Relaxed structures: amorphous Ni48Fe25B20Ga7

A learned potential made each cell by melting and quenching, and DFT then relaxed it at 0 K.

A cell of the glass, with its volume free (B19Fe24Ga7Ni46), relaxed in r2SCAN:
96
Lattice="9.937 0 0 0 9.937 0 0 0 9.937" pbc="T T T"
Ni 4.9 8.715 0.193
Ni 4.732 1.259 0.52
Ni 2.673 2.643 0.477
Fe 4.84 3.769 0.498
Fe 9.476 0.129 0.689
Ni 0.729 4.166 0.656
Ni 8.952 5.925 0.786
Ni 0.8 7.991 0.86
Fe 7.067 9.24 0.899
B 0.687 2.106 0.995
Fe 4.7 6.236 1.006
Fe 8.621 2.907 1.287
B 8.857 8.03 1.497
B 4 9.842 1.703
Ni 2.974 8.022 1.761
Fe 1.953 0.61 1.923
Ni 6.314 2.579 1.864
Ni 6.914 4.83 1.873
B 7.701 1.062 2.016
Ni 3.141 4.674 2.14
Ni 7.16 7.144 2.101
Ga 1.254 6.092 2.179
B 5.071 4.133 2.541
Fe 3.834 2.208 2.585
Ni 9.753 1.251 2.722
Ni 1.408 3.059 2.725
Ni 5.794 0.522 2.802
Ga 5.229 8.217 2.795
Fe 9.25 4.493 2.92
Ni 8.269 9.308 3.023
Ni 9.221 6.982 3.242
Ni 0.974 8.797 3.473
Fe 5.41 5.988 3.567
Fe 3.353 9.644 3.646
Ni 7.833 2.168 3.749
B 7.596 5.769 3.677
Fe 3.198 6.707 3.793
B 9.741 2.644 4.148
Ni 6.25 3.917 4.215
Fe 3.722 3.989 4.316
Fe 1.661 1.323 4.45
Ni 7.007 7.759 4.654
B 9.076 8.476 4.686
Ga 4.557 1.563 4.777
Ga 1.349 4.248 4.781
Ni 1.114 6.607 4.86
Ni 6.871 0.241 5.013
Ni 9.296 0.577 5.033
B 2.446 8.273 4.978
Fe 8.552 4.27 5.156
B 6.828 5.814 5.278
Ni 4.634 8.265 5.265
Ni 8.803 6.612 5.683
Fe 4.654 5.879 5.834
Ni 0.744 8.783 5.938
Ga 6.934 2.478 6.009
Ni 2.967 0.005 6.073
Ni 0.135 2.606 6.137
Ni 2.581 2.475 6.305
B 6.268 8.862 6.347
Ni 4.751 3.41 6.354
Fe 5.343 0.745 6.845
Ni 6.659 4.698 6.837
Ni 2.762 4.839 6.822
Fe 8.438 8.69 6.798
Fe 0.392 5.06 6.886
Ni 2.382 7.296 6.852
Ni 6.342 7.058 7.109
Ni 8.231 1.057 7.241
B 0.183 7.159 7.171
Fe 0.945 0.804 7.402
Ni 8.532 3.561 7.637
Ni 4.405 8.681 7.698
B 2.518 9.146 7.839
B 3.669 3.434 8.054
Ni 8.431 6.026 8.051
Fe 3.351 1.32 8.276
Fe 1.396 3.281 8.287
Ni 5.545 2.609 8.448
Ni 4.862 5.198 8.371
Ni 0.756 8.594 8.422
Ni 6.713 9.105 8.391
B 5.344 0.496 8.836
B 4.981 7.144 8.767
B 8.588 9.902 8.8
Ni 0.815 6.194 8.947
Fe 9.476 2.02 9.084
B 9.516 4.559 9.051
Fe 2.947 7.354 9.293
Ga 7.13 4.194 9.448
Ni 8.661 8.016 9.399
B 1.45 1.319 9.534
Ga 2.773 4.974 9.623
Ni 7.211 1.358 9.716
Fe 6.713 6.708 9.709
Ni 2.625 9.642 9.839

A cell of the glass, with its volume free (B21Fe26Ga7Ni50), relaxed in r2SCAN:
104
Lattice="10.18 0 0 0 10.18 0 0 0 10.18" pbc="T T T"
Ni 4.873 6.394 0.178
Ga 0.533 8.577 0.24
Ni 1.89 0.687 0.266
Fe 4.159 0.082 0.354
Ni 3.129 2.805 0.368
Ni 0.374 4.093 0.491
Ga 7.886 1.128 0.588
Ni 2.933 7.983 0.616
Ni 8.121 8.281 0.769
B 4.761 2.335 1.343
Fe 5.77 8.284 1.31
B 8.574 4.441 1.392
Ni 1.504 6.037 1.367
Ni 9.267 6.3 1.585
B 2.173 4.17 1.719
Fe 6.71 3.099 1.78
B 2.237 9.659 1.755
Ni 0.225 0.138 1.971
Ni 5.77 0.699 2.02
Ni 1.286 2.404 1.957
Ni 4.185 4.286 1.954
Fe 6.281 5.776 2.164
Ni 3.247 1.195 2.349
Fe 9.063 2.527 2.262
Ga 3.762 6.592 2.327
B 9.357 8.392 2.308
Ni 7.963 10.067 2.596
Fe 1.214 7.969 2.651
Ni 3.929 9.047 2.707
Fe 0.303 4.439 2.914
Ni 7.664 7.642 3.057
B 6.207 9.213 3.084
Ni 4.848 2.536 3.446
Ni 8.079 4.83 3.388
B 6.205 3.986 3.492
B 9.091 1.046 3.747
Ni 2.615 3.588 3.786
Ni 2.076 5.926 3.912
Ni 5.404 7.566 3.927
Fe 1.97 9.834 3.918
Fe 7.065 1.924 4.063
Fe 9.714 6.568 4.083
B 2.696 7.822 4.056
Ni 9.713 9.297 4.052
Fe 0.786 1.805 4.203
Fe 4.765 5.186 4.235
Fe 5.027 0.245 4.547
Ni 3.086 1.465 4.842
Ni 9.059 3.102 4.785
B 3.987 8.695 4.763
Ni 7.072 9.318 4.898
Ni 7.167 6.506 5.119
Fe 6.84 4.111 5.441
Ga 0.805 4.404 5.419
B 8.719 5.171 5.398
Ni 1.157 7.841 5.4
Ni 8.62 0.79 5.716
B 3.395 4.714 5.695
Fe 3.471 6.918 5.707
Ni 4.716 3.089 5.85
Ga 8.872 8.172 5.914
Ni 0.734 0.027 5.974
B 7.793 2.502 6.291
Fe 5.554 8.038 6.348
Ni 2.416 3.097 6.439
Fe 3.04 9.372 6.435
B 4.098 1.119 6.526
Ni 6.271 1.199 6.46
B 2.176 1.142 6.695
Ni 5.155 5.509 6.664
Ni 0.189 2.252 6.819
Fe 10.121 6.222 6.956
Ni 8.844 4.038 7.1
Ni 2.244 5.406 7.229
B 2.03 7.468 7.254
B 9.472 0.181 7.426
Fe 7.437 5.913 7.4
Fe 7.358 9.476 7.471
B 4.962 2.144 7.665
Ni 0.354 8.561 7.707
Fe 6.486 3.574 7.828
Fe 4.937 9.788 7.972
Ni 8.277 1.724 8.104
Ni 4.06 3.93 8.138
Ni 3.832 7.044 8.219
Ni 1.004 0.624 8.318
Ni 3.281 1.438 8.437
B 5.549 5.481 8.637
Ga 1.63 3.276 8.665
Ni 6.211 7.542 8.703
B 9.609 3.194 8.751
Ga 8.7 7.543 8.816
Fe 2.618 9.103 8.754
Ni 9.471 5.296 9.069
Ni 1.36 6.76 9.089
Ni 9.071 9.861 9.308
Fe 5.692 1.805 9.566
B 4.602 8.395 9.622
Ni 6.532 9.717 9.763
Ni 8.016 3.435 9.904
Fe 2.941 5.159 9.895
Ni 10.044 1.833 10.107
Ni 5.482 4.084 10.136
Fe 7.305 5.764 10.107

A cell of the glass, with its volume free (B19Fe24Ga7Ni46), relaxed in r2SCAN:
96
Lattice="9.954 0 0 0 9.954 0 0 0 9.954" pbc="T T T"
Ni 5.853 2.764 0.002
Ni 3.596 7.699 0.021
Ni 9.775 9.706 0.317
Fe 2.494 9.733 0.558
Ni 1.05 5.461 0.685
Fe 7.352 8.805 0.946
B 6.617 1.08 1.021
Fe 0.168 2.192 0.999
Ni 7.66 6.111 1.05
Fe 1.277 7.786 1.228
B 2.204 1.864 1.314
Ni 4.979 9.71 1.258
Fe 7.691 3.17 1.411
Ni 3.307 5.749 1.505
Ni 3.715 3.234 1.631
Fe 5.649 4.721 1.634
B 9.541 6.302 1.695
Ni 5.404 7.319 1.727
Ni 8.418 0.74 2.092
Fe 1.093 0.29 2.338
Ni 9.431 4.442 2.311
Fe 9.196 8.251 2.37
B 6.473 0.268 2.625
Ni 3.447 0.93 2.602
Ni 5.656 2.154 2.561
Ga 1.773 4.089 2.559
B 7.187 7.373 2.567
Fe 3.127 8.161 2.663
B 4.365 6.23 3.009
Ni 0.884 6.41 3.223
Ga 9.528 2.394 3.481
Ni 7.293 3.972 3.541
B 1.063 8.431 3.486
Fe 5.095 8.989 3.699
Fe 4.834 4.281 3.795
Fe 8.394 6.092 3.773
Ni 7.447 8.813 3.91
Ni 2.876 2.691 4.142
Fe 6.056 6.519 4.058
Ni 9.665 0.051 4.153
Ni 7.344 1.29 4.167
Ni 2.891 5.566 4.201
B 4.035 7.232 4.465
Fe 2.42 9.806 4.492
B 6.057 2.828 4.602
Ni 4.803 1.191 4.717
Ni 0.863 4.21 4.8
Ni 9.561 7.771 4.881
Fe 1.944 7.549 5.318
Ni 0.813 1.785 5.434
Ni 8.663 3.05 5.563
Ni 6.705 4.636 5.846
Ni 4.459 3.363 5.925
Ni 4.128 8.529 5.94
B 2.243 2.994 5.986
Ni 4.654 6.019 6.034
Fe 7.25 7.226 6.016
Fe 8.343 9.664 6.082
Ga 9.088 5.248 6.195
Ni 6.66 2.053 6.315
Ga 5.995 9.692 6.273
Ni 3.035 1.154 6.446
Ni 0.736 9.598 6.419
Ga 2.385 5.173 6.539
B 2.548 9.169 6.896
Ni 0.653 3.473 7.236
Ga 9.599 7.571 7.191
Ni 9.303 1.445 7.373
Ni 2.883 7.252 7.593
B 7.417 0.932 7.76
Ga 4.944 1.841 7.813
Ni 3.048 3.197 7.855
B 4.577 6.224 7.949
Ni 5.692 7.87 7.859
Fe 7.737 3.304 7.991
Ni 5.39 4.353 8.071
Ni 0.683 5.7 8.212
Ni 7.74 5.904 8.225
Fe 8.161 9.086 8.448
Ni 3.796 9.592 8.367
Fe 1.503 1.177 8.496
Fe 1.284 8.685 8.687
B 9.845 2.656 8.922
Ni 3.187 5.322 9.035
Ni 6.077 0.261 9.146
B 1.847 6.8 9.391
B 7.117 7.446 9.374
Fe 8.207 1.492 9.623
B 4.079 3.673 9.647
Ni 5.603 6.168 9.605
Ni 9.055 4.298 9.737
B 6.915 4.552 9.677
Fe 9.365 7.255 9.705
Ni 3.678 1.638 9.827
Fe 1.737 3.396 9.79
B 5.556 8.334 9.822

A cell of the glass, with its volume free (B21Fe26Ga7Ni50), relaxed in r2SCAN:
104
Lattice="10.1885 0 0 0 10.1885 0 0 0 10.1885" pbc="T T T"
Ni 0.819 10.149 0.172
Ga 8.672 3.143 0.307
Fe 3.677 9.872 0.279
Ni 1.527 3.909 0.448
B 9.152 0.621 0.623
Ni 8.27 9.045 0.64
Fe 2.515 1.75 0.878
Ga 2.096 8.279 0.852
Ni 6.4 3.442 0.951
Fe 6.539 7.207 0.976
Ni 8.762 6.666 1.308
Fe 4.318 7.535 1.311
Ni 0.847 6.4 1.419
Ni 0.121 1.929 1.55
B 6.139 1.557 1.619
Ga 4.058 3.515 1.641
Fe 5.919 9.537 1.644
Ni 2.977 5.601 1.828
B 4.419 0.868 1.852
Ni 9.851 4.493 1.994
Fe 0.032 8.65 2.127
Ni 7.878 0.724 2.207
Ni 5.435 5.4 2.245
Ni 1.747 0.127 2.465
Ni 1.687 3.354 2.886
Ni 8.277 2.932 2.954
Ga 7.65 5.238 3.004
Ga 7.935 8.494 2.981
Ni 3.868 9.412 3.017
B 1.302 5.354 3.081
Fe 2.125 7.593 3.144
Ni 3.419 1.785 3.284
Fe 5.876 3.251 3.419
B 10.175 2.415 3.452
Ni 9.825 0.328 3.584
Ni 5.655 0.928 3.572
Fe 9.697 6.652 3.599
Ni 4.518 7.022 3.675
Fe 3.575 4.663 3.888
B 2.307 9.758 4.321
B 7.261 1.856 4.365
Ni 10.173 4.225 4.437
Ni 6.847 7.1 4.464
Ga 5.487 8.992 4.746
Ni 7.647 10.144 4.659
Fe 1.451 1.409 4.806
Ni 0.62 8.682 4.783
Fe 5.663 5.085 4.942
Ni 1.617 6.167 4.933
Ni 9.139 2.038 5.13
Ni 4.207 2.802 5.314
B 3.644 6.134 5.343
Ni 3.128 8.197 5.269
Ni 3.854 0.445 5.403
Ni 8.408 5.629 5.567
Ni 7.31 3.401 5.655
Ga 2.076 3.875 5.685
B 10.013 6.896 5.661
Ni 8.484 8.211 5.93
Ni 6.073 1.309 6.118
B 9.216 3.772 6.146
Ni 9.861 0.203 6.503
B 2.61 1.802 6.52
B 7.048 6.929 6.501
Ni 5.054 7.055 6.455
B 7.927 10.1 6.546
B 5.66 3.425 6.649
Fe 1.994 9.945 6.643
Ni 4.121 4.716 6.848
Ni 0.319 5.227 6.77
Ni 0.58 2.549 6.988
Ni 6.317 9.123 7.041
B 3.772 8.562 7.101
Fe 2.665 6.705 7.2
Ni 0.479 8.037 7.154
Ni 6.64 5.104 7.346
Ni 7.948 1.539 7.577
Fe 4.235 2.297 7.682
Fe 8.834 6.519 7.862
Ni 4.295 10.183 8.046
Ni 8.828 3.763 8.07
B 6.09 0.997 8.247
Fe 1.966 4.395 8.225
B 0.94 6.464 8.318
B 0.507 9.835 8.308
Fe 8.603 9.267 8.422
B 3.855 5.649 8.521
Ni 6.616 7.189 8.534
Ni 6.392 3.075 8.629
Fe 2.137 1.366 8.652
Fe 2.251 8.749 8.683
Fe 4.365 7.685 8.918
Ni 9.764 1.441 9.044
B 0.5 3.18 8.971
Ni 3.788 3.753 9.489
Fe 6.062 9.306 9.534
Fe 10 5.283 9.625
Fe 0.043 7.857 9.644
Fe 7.511 5.248 9.724
Ni 2.393 6.243 9.73
B 8.21 7.373 9.694
Ni 7.335 1.105 10.008
Ni 5.17 5.573 9.985
Fe 4.921 1.615 10.06
